Relaxed structures from a DFT study of these cases:
- HfCl4 adsorbed on a full inhibitor layer of trimethoxy(propyl)silane (bound by Si(nPr)(OMe)3 + H* → SiC5H13O2* + CH4O; 1.8 per nm²) on TiN(111), with a full layer of O in the places of the next N, and H on one O in three
- the reaction O-H* + HfCl4 → O-HfCl3* + HCl at a full inhibitor layer of trimethoxy(propyl)silane (bound by Si(nPr)(OMe)3 + H* → SiC5H13O2* + CH4O; 1.8 per nm²) on TiN(111), with a full layer of O in the places of the next N, and H on one O in three
- the reaction O-[C5H13O2Si]* + HfCl4 → O-HfCl3* + [C5H13O2Si]Cl at a full inhibitor layer of trimethoxy(propyl)silane (bound by Si(nPr)(OMe)3 + H* → SiC5H13O2* + CH4O; 1.8 per nm²) on TiN(111), with a full layer of O in the places of the next N, and H on one O in three
- HfCl4 adsorbed on a full inhibitor layer of trimethoxy(propyl)silane (bound by Si(nPr)(OMe)3 + H* → SiC5H13O2* + CH4O; 1.8 per nm²), less one molecule per cell, on TiN(111), with a full layer of O in the places of the next N, and H on one O in three
- the reaction O-H* + HfCl4 → O-HfCl3* + HCl at a full inhibitor layer of trimethoxy(propyl)silane (bound by Si(nPr)(OMe)3 + H* → SiC5H13O2* + CH4O; 1.8 per nm²), less one molecule per cell, on TiN(111), with a full layer of O in the places of the next N, and H on one O in three

They can include metastable forms and reference structures, such as a clean host or a free molecule. Learned potentials proposed many of the starting structures, and made any amorphous part.

A slab (C15H43N63O48Si3Ti84), relaxed in r2SCAN+rVV10 with the first 84 atoms held:
256
Lattice="13.6884 0 0 -6.8442 11.8545 0 0 0 30" pbc="T T F"
O 4.563 0 6
O 1.629 0.565 6
O 12.385 1.129 6
O 9.452 1.694 6
O 6.518 2.258 6
O 3.585 2.823 6
O 0.652 3.387 6
O -2.281 3.952 6
O 8.474 4.516 6
O 5.541 5.081 6
O 2.607 5.645 6
O -0.326 6.21 6
O -3.259 6.774 6
O 7.496 7.339 6
O 4.563 7.903 6
O 1.63 8.467 6
O -1.304 9.032 6
O -4.237 9.597 6
O 6.518 10.161 6
O 3.585 10.726 6
O 0.652 11.29 6
Ti 9.126 0 6.95
Ti 6.192 0.565 6.95
Ti 3.259 1.129 6.95
Ti 0.326 1.694 6.95
Ti 11.081 2.258 6.95
Ti 8.148 2.823 6.95
Ti 5.215 3.387 6.95
Ti 2.281 3.952 6.95
Ti -0.652 4.516 6.95
Ti 10.103 5.081 6.95
Ti 7.17 5.645 6.95
Ti 4.237 6.21 6.95
Ti 1.304 6.774 6.95
Ti -1.63 7.339 6.95
Ti -4.563 7.903 6.95
Ti 6.192 8.467 6.95
Ti 3.259 9.032 6.95
Ti 0.326 9.597 6.95
Ti -2.607 10.161 6.95
Ti -5.541 10.726 6.95
Ti 5.215 11.29 6.95
N 0 0 8.169
N 10.755 0.565 8.169
N 7.822 1.129 8.169
N 4.889 1.694 8.169
N 1.956 2.258 8.169
N -0.978 2.823 8.169
N 9.777 3.387 8.169
N 6.844 3.952 8.169
N 3.911 4.516 8.169
N 0.978 5.081 8.169
N -1.956 5.645 8.169
N 8.8 6.21 8.169
N 5.866 6.774 8.169
N 2.933 7.339 8.169
N 0 7.903 8.169
N -2.933 8.467 8.169
N 7.822 9.032 8.169
N 4.889 9.597 8.169
N 1.956 10.161 8.169
N -0.978 10.726 8.169
N -3.911 11.29 8.169
Ti 4.563 0 9.389
Ti 1.629 0.565 9.389
Ti 12.385 1.129 9.389
Ti 9.452 1.694 9.389
Ti 6.518 2.258 9.389
Ti 3.585 2.823 9.389
Ti 0.652 3.387 9.389
Ti -2.281 3.952 9.389
Ti 8.474 4.516 9.389
Ti 5.541 5.081 9.389
Ti 2.607 5.645 9.389
Ti -0.326 6.21 9.389
Ti -3.259 6.774 9.389
Ti 7.496 7.339 9.389
Ti 4.563 7.903 9.389
Ti 1.63 8.467 9.389
Ti -1.304 9.032 9.389
Ti -4.237 9.597 9.389
Ti 6.518 10.161 9.389
Ti 3.585 10.726 9.389
Ti 0.652 11.29 9.389
N 6.199 0.566 10.609
N 3.266 1.125 10.614
N 0.321 1.697 10.613
N 11.083 2.254 10.613
N 8.148 2.821 10.615
N 5.216 3.392 10.611
N 2.284 3.945 10.612
N -0.648 4.518 10.608
N 10.108 5.079 10.615
N 7.174 5.649 10.611
N 4.241 6.208 10.614
N 1.308 6.777 10.617
N -1.626 7.338 10.612
N 9.123 7.896 10.611
N 6.194 8.47 10.61
N 3.268 9.03 10.615
N 0.328 9.596 10.607
N -2.605 10.157 10.607
N -5.54 10.729 10.617
N 5.214 11.29 10.613
N 2.283 11.848 10.61
Ti 0 0 11.834
Ti 10.744 0.572 11.84
Ti 7.842 1.122 11.835
Ti 4.907 1.691 11.829
Ti 1.955 2.239 11.824
Ti -0.987 2.836 11.842
Ti 9.779 3.387 11.831
Ti 6.857 3.955 11.834
Ti 0.992 5.082 11.825
Ti -1.947 5.641 11.846
Ti 5.877 6.786 11.846
Ti 2.941 7.338 11.831
Ti 0.006 7.906 11.832
Ti -2.938 8.469 11.838
Ti 7.834 9.026 11.82
Ti 1.955 10.142 11.836
Ti -0.971 10.73 11.833
Ti -3.903 11.279 11.846
Ti 3.904 4.521 11.857
Ti 8.803 6.2 11.856
Ti 4.904 9.592 11.859
N 4.554 0.001 13.062
N 1.63 0.575 13.065
N 12.398 1.115 13.068
N 9.457 1.699 13.074
N 6.514 2.255 13.059
N 3.59 2.828 13.061
N 0.657 3.384 13.068
N -2.272 3.941 13.065
N 8.478 4.527 13.07
N 5.538 5.068 13.057
N 2.615 5.64 13.063
N -0.33 6.2 13.061
N -3.262 6.768 13.052
N 7.495 7.346 13.078
N 4.55 7.894 13.075
N 1.638 8.461 13.071
N -1.284 9.013 13.058
N -4.234 9.609 13.055
N 6.514 10.153 13.066
N 3.604 10.722 13.058
N 0.658 11.307 13.061
Ti 11.124 2.212 14.246
Ti 8.114 2.854 14.184
Ti 10.167 5.073 14.211
Ti 1.299 6.717 14.183
Ti -4.524 7.942 14.193
Ti 0.345 9.663 14.243
Ti -2.546 10.117 14.226
Ti -5.582 10.758 14.188
Ti 2.33 11.807 14.241
Ti 6.123 0.533 14.263
Ti 3.28 1.207 14.257
Ti 0.332 1.691 14.319
Ti 5.213 3.396 14.321
Ti 2.266 3.954 14.292
Ti -0.646 4.511 14.306
Ti 7.1 5.62 14.254
Ti 4.275 6.179 14.258
Ti -1.708 7.32 14.271
Ti 6.138 8.439 14.26
Ti 3.27 9.083 14.266
Ti 5.212 11.292 14.329
O 3.913 4.503 15.247
O 10.757 0.56 15.275
O 4.907 1.698 15.262
O 1.958 2.249 15.271
O -0.97 2.822 15.258
O 6.855 3.94 15.261
O 0.979 5.084 15.272
O -1.944 5.646 15.282
O 8.811 6.215 15.334
O 5.88 6.77 15.285
O -0.014 7.912 15.327
O -2.938 8.477 15.26
O 4.902 9.597 15.262
O 1.951 10.145 15.26
O -0.969 10.717 15.254
O -3.884 11.286 15.333
O -6.832 11.85 15.274
O 7.826 1.122 15.35
O 9.757 3.381 15.505
O 2.894 7.32 15.522
O 7.853 9.049 15.491
H 8.026 1.286 16.299
H 8.841 6.3 16.306
H 0.255 7.801 16.276
H -4 11.055 16.282
Si 9.686 3.441 17.162
Si 2.772 7.283 17.194
Si 8.001 9.058 17.154
H -1.713 4.163 17.26
H 2.396 4.257 17.276
H 4.582 5.721 17.315
H 3.396 10.617 17.344
H 1.718 0.6 17.436
H 5.811 8.167 17.357
H 12.124 1.611 17.479
H 4.637 3.238 17.517
H 6.976 5.6 17.482
H -2.876 7.023 17.492
O 1.144 7.324 17.528
O 8.86 2.064 17.573
O 8.9 7.767 17.583
O -4.838 10.408 17.591
O 8.84 4.731 17.695
H 0.308 5.429 17.711
O 3.401 8.617 17.847
H 5.777 9.825 17.817
C 11.352 3.584 17.949
H 6.939 3.875 17.853
H 0.427 2.935 17.984
C 3.7 5.863 17.95
C 6.355 8.905 17.954
H 1.852 10.005 17.968
C 3.005 4.507 18.147
C 7.462 4.809 18.057
C -3.47 7.691 18.119
H -2.995 8.673 18.139
C 2.938 9.937 18.065
H -6.497 11.575 18.117
C -5.409 11.628 18.091
C 0.354 6.376 18.249
C 12.081 2.292 18.334
H -0.652 6.789 18.336
C 3.998 3.379 18.391
H 3.482 2.433 18.577
C -0.195 2.601 18.818
H 11.226 4.212 18.84
C 8.57 1.74 18.932
H 4.083 6.227 18.911
H 7.498 1.559 19.032
H 2.317 4.569 18.995
H 11.522 1.773 19.121
H 7.396 5.051 19.121
H -3.529 7.283 19.131
H 3.231 10.228 19.079
H -5.022 11.803 19.096
H 9.119 0.84 19.213
H 0.761 6.22 19.25
H 0.283 1.735 19.276
H 4.634 3.594 19.256
C 6.358 8.465 19.421
H 6.849 7.49 19.5
H 8.852 2.554 19.608
H -0.209 3.399 19.568
H 5.319 8.316 19.732
H 8.095 9.569 20.129
H 6.567 10.431 20.319
C 7.036 9.445 20.371
H 6.973 9.101 21.405

A slab (C15H43N63O48Si3Ti84), relaxed in r2SCAN+rVV10 with the first 84 atoms held:
256
Lattice="13.6884 0 0 -6.8442 11.8545 0 0 0 30" pbc="T T F"
O 4.563 0 6
O 1.629 0.565 6
O 12.385 1.129 6
O 9.452 1.694 6
O 6.518 2.258 6
O 3.585 2.823 6
O 0.652 3.387 6
O -2.281 3.952 6
O 8.474 4.516 6
O 5.541 5.081 6
O 2.607 5.645 6
O -0.326 6.21 6
O -3.259 6.774 6
O 7.496 7.339 6
O 4.563 7.903 6
O 1.63 8.467 6
O -1.304 9.032 6
O -4.237 9.597 6
O 6.518 10.161 6
O 3.585 10.726 6
O 0.652 11.29 6
Ti 9.126 0 6.95
Ti 6.192 0.565 6.95
Ti 3.259 1.129 6.95
Ti 0.326 1.694 6.95
Ti 11.081 2.258 6.95
Ti 8.148 2.823 6.95
Ti 5.215 3.387 6.95
Ti 2.281 3.952 6.95
Ti -0.652 4.516 6.95
Ti 10.103 5.081 6.95
Ti 7.17 5.645 6.95
Ti 4.237 6.21 6.95
Ti 1.304 6.774 6.95
Ti -1.63 7.339 6.95
Ti -4.563 7.903 6.95
Ti 6.192 8.467 6.95
Ti 3.259 9.032 6.95
Ti 0.326 9.597 6.95
Ti -2.607 10.161 6.95
Ti -5.541 10.726 6.95
Ti 5.215 11.29 6.95
N 0 0 8.169
N 10.755 0.565 8.169
N 7.822 1.129 8.169
N 4.889 1.694 8.169
N 1.956 2.258 8.169
N -0.978 2.823 8.169
N 9.777 3.387 8.169
N 6.844 3.952 8.169
N 3.911 4.516 8.169
N 0.978 5.081 8.169
N -1.956 5.645 8.169
N 8.8 6.21 8.169
N 5.866 6.774 8.169
N 2.933 7.339 8.169
N 0 7.903 8.169
N -2.933 8.467 8.169
N 7.822 9.032 8.169
N 4.889 9.597 8.169
N 1.956 10.161 8.169
N -0.978 10.726 8.169
N -3.911 11.29 8.169
Ti 4.563 0 9.389
Ti 1.629 0.565 9.389
Ti 12.385 1.129 9.389
Ti 9.452 1.694 9.389
Ti 6.518 2.258 9.389
Ti 3.585 2.823 9.389
Ti 0.652 3.387 9.389
Ti -2.281 3.952 9.389
Ti 8.474 4.516 9.389
Ti 5.541 5.081 9.389
Ti 2.607 5.645 9.389
Ti -0.326 6.21 9.389
Ti -3.259 6.774 9.389
Ti 7.496 7.339 9.389
Ti 4.563 7.903 9.389
Ti 1.63 8.467 9.389
Ti -1.304 9.032 9.389
Ti -4.237 9.597 9.389
Ti 6.518 10.161 9.389
Ti 3.585 10.726 9.389
Ti 0.652 11.29 9.389
N 6.201 0.566 10.61
N 3.267 1.125 10.615
N 0.321 1.697 10.613
N 11.083 2.254 10.613
N 8.148 2.822 10.616
N 5.216 3.392 10.613
N 2.285 3.945 10.612
N -0.648 4.518 10.608
N 10.107 5.078 10.615
N 7.172 5.649 10.612
N 4.24 6.208 10.615
N 1.309 6.777 10.617
N -1.627 7.338 10.612
N 9.123 7.896 10.611
N 6.193 8.469 10.612
N 3.268 9.03 10.615
N 0.328 9.597 10.607
N -2.604 10.158 10.607
N -5.539 10.728 10.618
N 5.214 11.289 10.614
N 2.283 11.847 10.61
Ti 0.001 0 11.835
Ti 10.744 0.573 11.842
Ti 7.845 1.122 11.837
Ti 4.909 1.69 11.829
Ti 1.956 2.238 11.821
Ti -0.987 2.837 11.841
Ti 9.778 3.386 11.833
Ti 6.857 3.955 11.837
Ti 0.994 5.08 11.823
Ti -1.947 5.64 11.844
Ti 2.942 7.339 11.834
Ti 0.006 7.908 11.831
Ti -2.94 8.47 11.836
Ti 7.833 9.024 11.822
Ti 1.954 10.142 11.838
Ti -0.971 10.732 11.835
Ti -3.903 11.28 11.848
Ti 3.905 4.521 11.86
Ti 8.803 6.201 11.858
Ti 5.875 6.786 11.85
Ti 4.904 9.59 11.861
N -3.264 6.769 13.049
N 4.555 0.002 13.062
N 1.63 0.575 13.064
N 12.398 1.114 13.067
N 9.458 1.698 13.075
N 6.514 2.256 13.062
N 3.591 2.829 13.063
N 0.658 3.385 13.068
N -2.271 3.942 13.063
N 8.476 4.528 13.069
N 5.537 5.067 13.062
N 2.615 5.639 13.065
N -0.33 6.198 13.058
N 7.493 7.345 13.081
N 4.55 7.894 13.078
N 1.636 8.462 13.07
N -1.285 9.013 13.056
N -4.233 9.609 13.055
N 6.513 10.153 13.068
N 3.604 10.723 13.059
N 0.658 11.307 13.063
Ti 11.122 2.212 14.24
Ti 8.12 2.854 14.185
Ti 10.164 5.072 14.205
Ti 1.295 6.72 14.177
Ti -4.525 7.943 14.193
Ti 0.347 9.66 14.242
Ti -2.545 10.118 14.225
Ti -5.58 10.756 14.187
Ti 2.328 11.808 14.242
Ti 6.125 0.531 14.265
Ti 3.282 1.204 14.251
Ti 0.332 1.69 14.316
Ti 5.215 3.395 14.336
Ti 2.262 3.955 14.302
Ti -0.647 4.512 14.311
Ti 7.1 5.623 14.255
Ti 4.278 6.18 14.261
Ti -1.712 7.319 14.265
Ti 6.137 8.438 14.262
Ti 3.267 9.084 14.262
Ti 5.212 11.292 14.334
O 3.91 4.498 15.249
O 10.761 0.559 15.275
O 4.907 1.698 15.264
O 1.958 2.248 15.267
O -0.968 2.824 15.252
O 6.858 3.938 15.262
O 0.981 5.083 15.266
O -1.945 5.647 15.275
O 8.813 6.214 15.335
O 5.877 6.771 15.292
O -0.025 7.903 15.313
O -2.936 8.477 15.258
O 4.899 9.598 15.269
O 1.951 10.147 15.265
O -0.969 10.716 15.257
O -3.883 11.286 15.333
O -6.833 11.851 15.275
O 7.829 1.124 15.357
O 9.768 3.382 15.505
O 2.879 7.34 15.538
O 7.857 9.051 15.495
H 8.035 1.277 16.305
H 8.854 6.287 16.307
H 0.225 7.76 16.267
H -3.999 11.063 16.283
Si 9.719 3.447 17.161
Si 2.748 7.301 17.195
Si 8.02 9.061 17.155
H -1.745 4.327 17.271
H 3.618 10.506 17.32
H 1.718 0.611 17.432
H 12.277 1.76 17.425
H 3.035 4.91 17.388
H 5.832 8.156 17.368
H 6.968 5.573 17.514
H -2.801 7.111 17.51
O 1.113 7.416 17.499
O 8.931 2.052 17.586
O 8.945 7.785 17.578
O -4.84 10.422 17.597
O 8.839 4.721 17.686
H 4.537 5.739 17.67
H 0.469 3.304 17.802
H 6.948 3.838 17.837
C 11.381 3.668 17.943
C 3.467 5.765 17.916
H 5.81 9.807 17.864
H 2.006 10.065 17.896
O 3.44 8.548 17.963
C 6.385 8.882 17.97
C 7.466 4.772 18.064
C -3.437 7.735 18.141
C 3.077 9.916 18.062
H -6.502 11.594 18.113
C -5.413 11.644 18.09
H -3 8.734 18.205
C 12.234 2.44 18.28
C -0.042 2.868 18.666
H -0.193 8.491 18.662
C 0.544 7.693 18.776
H 11.215 4.258 18.854
C 8.724 1.703 18.952
H 0.558 2.032 19.03
H 7.658 1.544 19.124
H 11.772 1.884 19.104
H 7.41 4.983 19.135
H -3.505 7.293 19.139
H 3.343 10.255 19.067
H -5.03 11.822 19.096
H 9.27 0.784 19.174
H 0.05 6.797 19.155
H 3.524 3.447 19.421
C 3.268 5.597 19.426
C 6.418 8.415 19.429
H -0.068 3.622 19.459
H 6.917 7.443 19.482
H 1.308 8.015 19.487
H 9.073 2.492 19.626
H 2.198 5.562 19.654
H 5.003 4.343 19.76
H 5.386 8.253 19.757
C 3.925 4.321 19.94
H 3.672 6.463 19.961
H 8.16 9.525 20.116
C 7.108 9.385 20.38
H 6.629 10.368 20.355
H 3.764 4.185 21.012
H 7.072 9.025 21.41

A slab (C15Cl4H43HfN63O48Si3Ti84), relaxed in r2SCAN+rVV10 with the first 84 atoms held:
261
Lattice="13.6884 0 0 -6.8442 11.8545 0 0 0 30" pbc="T T F"
O 4.563 0 6
O 1.629 0.565 6
O 12.385 1.129 6
O 9.452 1.694 6
O 6.518 2.258 6
O 3.585 2.823 6
O 0.652 3.387 6
O -2.281 3.952 6
O 8.474 4.516 6
O 5.541 5.081 6
O 2.607 5.645 6
O -0.326 6.21 6
O -3.259 6.774 6
O 7.496 7.339 6
O 4.563 7.903 6
O 1.63 8.467 6
O -1.304 9.032 6
O -4.237 9.597 6
O 6.518 10.161 6
O 3.585 10.726 6
O 0.652 11.29 6
Ti 9.126 0 6.95
Ti 6.192 0.565 6.95
Ti 3.259 1.129 6.95
Ti 0.326 1.694 6.95
Ti 11.081 2.258 6.95
Ti 8.148 2.823 6.95
Ti 5.215 3.387 6.95
Ti 2.281 3.952 6.95
Ti -0.652 4.516 6.95
Ti 10.103 5.081 6.95
Ti 7.17 5.645 6.95
Ti 4.237 6.21 6.95
Ti 1.304 6.774 6.95
Ti -1.63 7.339 6.95
Ti -4.563 7.903 6.95
Ti 6.192 8.467 6.95
Ti 3.259 9.032 6.95
Ti 0.326 9.597 6.95
Ti -2.607 10.161 6.95
Ti -5.541 10.726 6.95
Ti 5.215 11.29 6.95
N 0 0 8.169
N 10.755 0.565 8.169
N 7.822 1.129 8.169
N 4.889 1.694 8.169
N 1.956 2.258 8.169
N -0.978 2.823 8.169
N 9.777 3.387 8.169
N 6.844 3.952 8.169
N 3.911 4.516 8.169
N 0.978 5.081 8.169
N -1.956 5.645 8.169
N 8.8 6.21 8.169
N 5.866 6.774 8.169
N 2.933 7.339 8.169
N 0 7.903 8.169
N -2.933 8.467 8.169
N 7.822 9.032 8.169
N 4.889 9.597 8.169
N 1.956 10.161 8.169
N -0.978 10.726 8.169
N -3.911 11.29 8.169
Ti 4.563 0 9.389
Ti 1.629 0.565 9.389
Ti 12.385 1.129 9.389
Ti 9.452 1.694 9.389
Ti 6.518 2.258 9.389
Ti 3.585 2.823 9.389
Ti 0.652 3.387 9.389
Ti -2.281 3.952 9.389
Ti 8.474 4.516 9.389
Ti 5.541 5.081 9.389
Ti 2.607 5.645 9.389
Ti -0.326 6.21 9.389
Ti -3.259 6.774 9.389
Ti 7.496 7.339 9.389
Ti 4.563 7.903 9.389
Ti 1.63 8.467 9.389
Ti -1.304 9.032 9.389
Ti -4.237 9.597 9.389
Ti 6.518 10.161 9.389
Ti 3.585 10.726 9.389
Ti 0.652 11.29 9.389
N 6.202 0.567 10.606
N 3.263 1.122 10.613
N 0.323 1.692 10.614
N 11.083 2.252 10.61
N 8.149 2.82 10.613
N 5.215 3.397 10.611
N 2.284 3.945 10.611
N -0.646 4.519 10.606
N 10.106 5.08 10.614
N 7.171 5.646 10.613
N 4.24 6.211 10.615
N 1.31 6.781 10.617
N -1.63 7.344 10.614
N 9.123 7.898 10.618
N 6.197 8.469 10.618
N 3.263 9.034 10.619
N 0.326 9.596 10.608
N -2.609 10.154 10.605
N -5.539 10.72 10.621
N 5.221 11.287 10.617
N 2.284 11.847 10.608
Ti 10.748 0.566 11.835
Ti 7.835 1.122 11.849
Ti 4.905 1.702 11.797
Ti 1.961 2.243 11.822
Ti -0.987 2.832 11.825
Ti 9.781 3.385 11.823
Ti 6.858 3.942 11.844
Ti 0.994 5.092 11.822
Ti -1.947 5.644 11.834
Ti 2.951 7.336 11.832
Ti 0.011 7.911 11.829
Ti 7.834 9.025 11.847
Ti -0.971 10.728 11.812
Ti -3.91 11.273 11.847
Ti -6.832 11.842 11.85
Ti 3.906 4.523 11.857
Ti 8.799 6.203 11.855
Ti 5.879 6.787 11.853
Ti -2.941 8.479 11.861
Ti 4.891 9.586 11.85
Ti 1.942 10.146 11.852
N -2.266 3.939 13.05
N 0.672 11.295 13.044
N -2.286 11.851 13.023
N 1.618 0.563 13.057
N 12.407 1.113 13.06
N 9.46 1.697 13.071
N 6.511 2.273 13.055
N 3.595 2.827 13.056
N 0.659 3.386 13.06
N 8.478 4.52 13.065
N 5.527 5.059 13.065
N 2.608 5.64 13.067
N -0.334 6.209 13.052
N -3.269 6.775 13.055
N 7.5 7.338 13.091
N 4.543 7.895 13.08
N 1.623 8.473 13.079
N -1.29 9.032 13.066
N -4.248 9.601 13.079
N 6.541 10.151 13.097
N 3.609 10.722 13.059
Ti 6.181 0.542 14.148
Ti 3.229 1.148 14.197
Ti 11.128 2.207 14.23
Ti 8.137 2.855 14.212
Ti 10.164 5.068 14.19
Ti 7.094 5.612 14.246
Ti 1.288 6.735 14.182
Ti -4.536 7.926 14.24
Ti 0.337 1.692 14.322
Ti 5.218 3.387 14.329
Ti 2.267 3.962 14.316
Ti -0.641 4.51 14.295
Ti 4.259 6.171 14.264
Ti -1.705 7.316 14.273
Ti 6.13 8.434 14.255
Ti 3.255 9.091 14.269
Ti 0.297 9.695 14.266
Ti -2.615 10.132 14.261
Ti -5.492 10.778 14.285
Ti 5.232 11.277 14.322
Ti 2.341 11.813 14.252
O 1.967 2.262 15.226
O -0.969 2.824 15.232
O -1.939 5.648 15.246
O -2.91 8.473 15.236
O 0.014 0.008 15.267
O 10.78 0.549 15.251
O 7.835 1.131 15.314
O 4.886 1.592 15.333
O 6.854 3.929 15.256
O 3.903 4.491 15.257
O 0.974 5.085 15.254
O 5.86 6.752 15.253
O -0.032 7.92 15.314
O 4.902 9.595 15.271
O 1.933 10.159 15.256
O 8.798 6.164 15.359
O -1.085 10.837 15.351
O -3.743 11.361 15.399
O 9.848 3.386 15.479
O 2.868 7.35 15.521
O 7.796 8.966 15.572
H 7.744 0.978 16.296
H 8.805 5.929 16.311
H 0.221 7.845 16.285
Hf 4.577 0.265 16.994
Si 9.928 3.462 17.15
Si 2.744 7.428 17.188
Si 7.808 8.681 17.209
H 3.415 10.761 17.348
H -1.73 4.824 17.351
H 6.548 6.7 17.392
O 1.122 7.631 17.492
O -4.442 8.07 17.527
H 5.589 10.244 17.535
H 6.387 11.835 17.54
H -0.201 3.099 17.629
H 2.603 3.995 17.594
H 6.716 4.601 17.62
O 8.787 4.575 17.579
O 9.495 1.978 17.659
H 4.303 5.576 17.653
H 5.492 8.038 17.695
Cl 6.934 0.055 17.83
H 12.222 1.925 17.805
O 3.504 8.735 17.78
C -2.159 3.996 17.919
C 6.479 7.643 17.939
O 7.641 10.241 17.917
H -5.323 11.073 17.887
Cl 2.21 0.738 17.962
H 1.91 10.076 17.958
C 6.319 10.873 18.036
H 1.353 5.098 18.11
C 3.375 5.952 18.093
C 2.993 10.039 18.051
Cl 4.81 2.336 18.216
C -1.112 2.887 18.19
H 7.429 3.126 18.247
C 7.543 4.208 18.206
C 2.384 4.788 18.311
H -2.75 7.361 18.395
Cl -2.494 10.16 18.352
C -3.81 7.444 18.635
H 9.465 6.446 18.783
C 0.603 7.79 18.82
H -0.112 8.614 18.812
H -2.474 4.436 18.876
C 9.631 1.603 19.027
H 3.658 6.365 19.071
H 0.11 6.865 19.124
H 3.281 10.307 19.072
H 6.094 10.975 19.094
H 10.541 1.012 19.157
H 7.523 4.621 19.216
H 8.764 1.008 19.305
C 6.564 7.349 19.45
H -3.916 8.044 19.54
H 1.406 8.017 19.525
H 9.686 2.474 19.688
C -0.777 2.756 19.67
C 2.491 4.245 19.732
H 5.869 6.53 19.653
H 7.552 6.965 19.712
H -0.025 1.98 19.837
H 1.948 3.308 19.844
H 3.532 4.047 19.988
H -0.373 3.694 20.058
H 5.247 8.938 20.11
H 12.029 2.508 20.264
H 6.968 9.311 20.309
C 6.222 8.516 20.366
H 2.094 4.965 20.455
H 6.18 8.185 21.405
